Relaxed surfaces of Sc3AlN (Pm-3m)

Miller indices refer to the conventional cell with roughly a = 4.4 Å. A slab's termination, or an adsorbate's site, needn't be the most stable one. Unless it was free, the lattice is the bulk crystal's, which may come from another functional.

A (100) slab (2 Al, 2 N and 6 Sc atoms), relaxed in RPBE with the first 5 atoms held:
10
Lattice="4.452 0 0 0 4.452 0 0 0 21.578" pbc="T T F"
Sc 2.226 0 6.179
Sc 0 2.226 6.179
N 2.226 2.226 6.21
Al 0 0 8.426
Sc 2.226 2.226 8.426
Sc 2.226 0 10.692
Sc 0 2.226 10.692
N 2.226 2.226 10.664
Al 0 0 12.701
Sc 2.226 2.226 12.878

A (100) slab with O added as an adsorbate (4 Al, 4 N, 1 O and 12 Sc atoms), relaxed in RPBE with the first 10 atoms held:
21
Lattice="4.452 4.452 0 -4.452 4.452 0 0 0 21.578" pbc="T T F"
Sc -2.226 2.226 6.225
Sc 2.226 2.226 6.225
Al 0 0 6.412
Al 0 4.452 6.412
N -2.226 2.226 8.426
Sc 0 2.226 8.426
N 2.226 2.226 8.426
Sc -2.226 4.452 8.426
Sc 2.226 4.452 8.426
Sc 0 6.678 8.426
Al 0 0.005 10.583
Sc -2.227 2.229 10.691
Sc 2.227 2.229 10.691
Al 0 4.458 10.736
N -2.226 2.234 12.879
N 2.226 2.234 12.879
Sc 0 2.152 13.022
Sc -2.312 4.459 13.024
Sc 2.312 4.459 13.024
Sc 0 6.769 13.026
O 0 0.011 13.649
